Relaxed structures: P63/mmc Cd(0001) on Fd-3m C(111)

9 cells of Cd(0001) on 13 of C(111), with [1-210] along [3-41]; the film is strained by +1.5% and +1.5% in the plane and −3.4% along its normal. The learned potential PET-MAD placed the film on the substrate, for up to three pairs of terminations. DFT then relaxed up to 6 Å on each side of the interface, with the rest of the substrate held and the rest of the film rigid, and the same atoms of each slab alone.

The interface (C182Cd45H13), relaxed in r2SCAN+rVV10:
240
Lattice="-2.5165 8.7173 0 -6.2911 -6.5379 0 0 0 40.32" pbc="T T F"
H -6.29 -3.632 6.904
H -3.773 -3.632 6.904
H -7.548 -1.453 6.904
H -5.031 -1.453 6.904
H -2.515 -1.453 6.904
H -6.29 0.726 6.904
H -3.773 0.726 6.904
H -1.257 0.726 6.904
H -7.548 2.905 6.904
H -5.031 2.905 6.904
H -2.515 2.905 6.904
H -3.773 5.085 6.904
H -2.515 7.264 6.904
C -6.291 -3.633 8.004
C -3.774 -3.633 8.004
C -7.549 -1.453 8.004
C -5.032 -1.453 8.004
C -2.516 -1.453 8.004
C -6.291 0.726 8.004
C -3.774 0.726 8.004
C -1.258 0.726 8.004
C -7.549 2.905 8.004
C -5.032 2.905 8.004
C -2.516 2.905 8.004
C -3.774 5.085 8.004
C -2.516 7.264 8.004
C -6.291 -5.086 8.488
C -5.032 -2.906 8.488
C -6.291 -0.727 8.488
C -3.774 -0.727 8.488
C -1.258 -0.727 8.488
C -7.549 1.452 8.488
C -5.032 1.452 8.488
C -2.516 1.452 8.488
C -6.29 3.632 8.488
C -3.774 3.632 8.488
C -1.258 3.632 8.488
C -5.032 5.811 8.488
C -2.516 5.811 8.488
C -6.291 -5.085 10.03
C -5.033 -2.906 10.03
C -6.291 -0.727 10.03
C -3.775 -0.727 10.03
C -1.258 -0.727 10.03
C -7.549 1.453 10.03
C -5.033 1.453 10.03
C -2.516 1.453 10.03
C -6.291 3.632 10.03
C -3.775 3.632 10.03
C -1.258 3.632 10.03
C -5.033 5.811 10.03
C -2.516 5.811 10.03
C -5.033 -4.359 10.543
C -6.291 -2.18 10.543
C -3.774 -2.18 10.543
C -7.549 0 10.543
C -5.033 0 10.543
C -2.516 0 10.543
C 0 -0.001 10.543
C -6.291 2.179 10.543
C -3.774 2.179 10.543
C -1.258 2.179 10.543
C -5.033 4.358 10.543
C -2.516 4.358 10.543
C -3.774 6.538 10.543
C -5.033 -4.359 12.08
C -6.291 -2.179 12.08
C -3.775 -2.179 12.08
C -7.549 0 12.08
C -5.033 0 12.08
C -2.517 0 12.08
C 0 0 12.08
C -6.291 2.179 12.08
C -3.775 2.179 12.08
C -1.258 2.179 12.08
C -5.033 4.359 12.08
C -2.517 4.359 12.08
C -3.775 6.538 12.08
C -6.291 -3.632 12.594
C -3.775 -3.632 12.594
C -7.549 -1.453 12.594
C -5.033 -1.453 12.594
C -2.517 -1.453 12.594
C -6.291 0.726 12.594
C -3.775 0.726 12.594
C -1.258 0.726 12.594
C -7.549 2.906 12.594
C -5.033 2.906 12.594
C -2.517 2.906 12.594
C -3.775 5.085 12.594
C -2.517 7.264 12.594
C -6.291 -3.632 14.135
C -3.775 -3.632 14.135
C -7.549 -1.453 14.135
C -5.033 -1.453 14.135
C -2.517 -1.453 14.135
C -6.291 0.726 14.135
C -3.775 0.726 14.135
C -1.258 0.726 14.135
C -7.549 2.906 14.135
C -5.033 2.906 14.135
C -2.517 2.906 14.135
C -3.775 5.085 14.135
C -2.517 7.264 14.135
C -6.291 -5.085 14.649
C -5.033 -2.906 14.649
C -6.291 -0.726 14.649
C -3.775 -0.726 14.649
C -1.258 -0.726 14.649
C -7.549 1.453 14.649
C -5.033 1.453 14.649
C -2.517 1.453 14.649
C -6.291 3.632 14.649
C -3.775 3.632 14.649
C -1.258 3.632 14.649
C -5.033 5.812 14.649
C -2.517 5.812 14.649
C -6.291 -5.085 16.19
C -5.033 -2.906 16.19
C -6.291 -0.726 16.19
C -3.775 -0.726 16.19
C -1.258 -0.726 16.19
C -7.549 1.453 16.19
C -5.033 1.453 16.19
C -2.517 1.453 16.19
C -6.291 3.632 16.19
C -3.775 3.632 16.19
C -1.258 3.632 16.19
C -5.033 5.812 16.19
C -2.517 5.812 16.19
C -5.033 -4.359 16.703
C -6.291 -2.179 16.703
C -3.775 -2.179 16.703
C -7.549 0 16.703
C -5.033 0 16.703
C -2.517 0 16.703
C 0 0 16.703
C -6.291 2.179 16.703
C -3.775 2.179 16.703
C -1.258 2.179 16.703
C -5.033 4.359 16.703
C -2.517 4.359 16.703
C -3.775 6.538 16.703
C -5.036 -4.362 18.248
C -7.547 -0.005 18.249
C -6.29 2.176 18.239
C -3.777 2.18 18.249
C -5.035 4.36 18.248
C -2.518 8.711 18.248
C -6.29 -2.177 18.253
C -3.776 -2.18 18.258
C -5.029 0.004 18.251
C -2.515 -0.004 18.258
C -1.259 2.175 18.252
C -2.521 4.356 18.252
C -3.775 6.538 18.256
C -6.294 -3.636 18.748
C -6.287 0.727 18.745
C -7.549 2.896 18.737
C -5.039 2.909 18.74
C -3.781 -3.635 18.753
C -7.55 -1.456 18.752
C -2.517 -1.457 18.768
C -5.03 -1.448 18.759
C -3.769 0.729 18.76
C -1.256 0.719 18.758
C -2.519 2.904 18.751
C -3.78 5.086 18.757
C -2.511 7.257 18.757
C -6.292 -3.639 20.343
C -3.788 -3.632 20.349
C -7.547 -1.456 20.343
C -6.28 0.729 20.323
C -7.548 2.894 20.311
C -5.04 2.907 20.316
C -2.514 2.903 20.346
C -2.515 -1.46 20.37
C -5.032 -1.446 20.357
C -3.764 0.729 20.359
C -1.249 0.714 20.353
C -3.784 5.076 20.35
C -2.512 7.25 20.353
C -6.282 -5.093 20.769
C -5.045 -2.9 20.785
C -6.294 -0.723 20.777
C -3.771 -0.723 20.808
C -1.248 -0.74 20.803
C -7.542 1.441 20.763
C -5.022 1.458 20.77
C -2.499 1.452 20.789
C -6.3 3.63 20.758
C -3.777 3.62 20.769
C -1.255 3.628 20.764
C -5.043 5.8 20.8
C -2.519 5.791 20.783
Cd -6.732 0.393 22.904
Cd -4.639 2.583 22.894
Cd -7.59 3.283 22.884
Cd -2.536 4.766 22.93
Cd -5.9 -2.518 22.953
Cd -1.72 1.844 22.96
Cd -5.48 5.479 23.029
Cd -3.412 7.652 23.043
Cd -3.805 -0.353 23.059
Cd -6.318 2.037 25.531
Cd -1.292 3.499 25.546
Cd -4.225 4.202 25.548
Cd -2.133 6.403 25.544
Cd -4.647 -3.78 25.559
Cd -2.554 -1.593 25.589
Cd -5.506 -0.862 25.552
Cd -0.436 0.604 25.568
Cd -3.384 1.319 25.566
Cd -5.907 -2.555 28.156
Cd -3.81 -0.376 28.156
Cd -6.746 0.351 28.156
Cd -1.713 1.804 28.156
Cd -4.649 2.53 28.156
Cd -7.585 3.257 28.156
Cd -2.552 4.71 28.156
Cd -5.488 5.436 28.156
Cd -3.39 7.615 28.156
Cd -4.652 -3.769 30.789
Cd -2.555 -1.589 30.789
Cd -5.491 -0.863 30.789
Cd -0.458 0.59 30.789
Cd -3.394 1.316 30.789
Cd -6.33 2.043 30.789
Cd -1.297 3.496 30.789
Cd -4.233 4.222 30.789
Cd -2.136 6.401 30.789
Cd -5.91 -2.555 33.53
Cd -3.813 -0.376 33.53
Cd -6.749 0.351 33.53
Cd -1.716 1.803 33.53
Cd -4.652 2.53 33.53
Cd -7.588 3.256 33.53
Cd -2.555 4.709 33.53
Cd -5.491 5.436 33.53
Cd -3.394 7.615 33.53

The strained slab of P63/mmc Cd(0001) alone (Cd45), relaxed in r2SCAN+rVV10:
45
Lattice="-2.5165 8.7173 0 -6.2911 -6.5379 0 0 0 24" pbc="T T F"
Cd -5.92 -2.542 6.602
Cd -3.823 -0.363 6.602
Cd -6.759 0.364 6.602
Cd -1.726 1.816 6.602
Cd -4.662 2.543 6.602
Cd -7.598 3.269 6.602
Cd -2.565 4.722 6.602
Cd -5.501 5.449 6.602
Cd -3.404 7.628 6.602
Cd -4.657 -3.749 9.32
Cd -2.56 -1.57 9.32
Cd -5.496 -0.844 9.32
Cd -0.463 0.609 9.32
Cd -3.399 1.336 9.32
Cd -6.335 2.062 9.32
Cd -1.302 3.515 9.32
Cd -4.238 4.241 9.32
Cd -2.141 6.421 9.32
Cd -5.916 -2.541 11.996
Cd -3.819 -0.362 11.996
Cd -6.755 0.364 11.996
Cd -1.722 1.817 11.996
Cd -4.658 2.544 11.996
Cd -7.594 3.27 11.996
Cd -2.561 4.723 11.996
Cd -5.497 5.449 11.996
Cd -3.4 7.629 11.996
Cd -4.661 -3.755 14.629
Cd -2.564 -1.576 14.629
Cd -5.5 -0.849 14.629
Cd -0.467 0.603 14.629
Cd -3.403 1.33 14.629
Cd -6.339 2.056 14.629
Cd -1.306 3.509 14.629
Cd -4.242 4.236 14.629
Cd -2.145 6.415 14.629
Cd -5.92 -2.542 17.37
Cd -3.823 -0.362 17.37
Cd -6.758 0.364 17.37
Cd -1.726 1.817 17.37
Cd -4.661 2.543 17.37
Cd -7.597 3.27 17.37
Cd -2.564 4.723 17.37
Cd -5.5 5.449 17.37
Cd -3.403 7.628 17.37
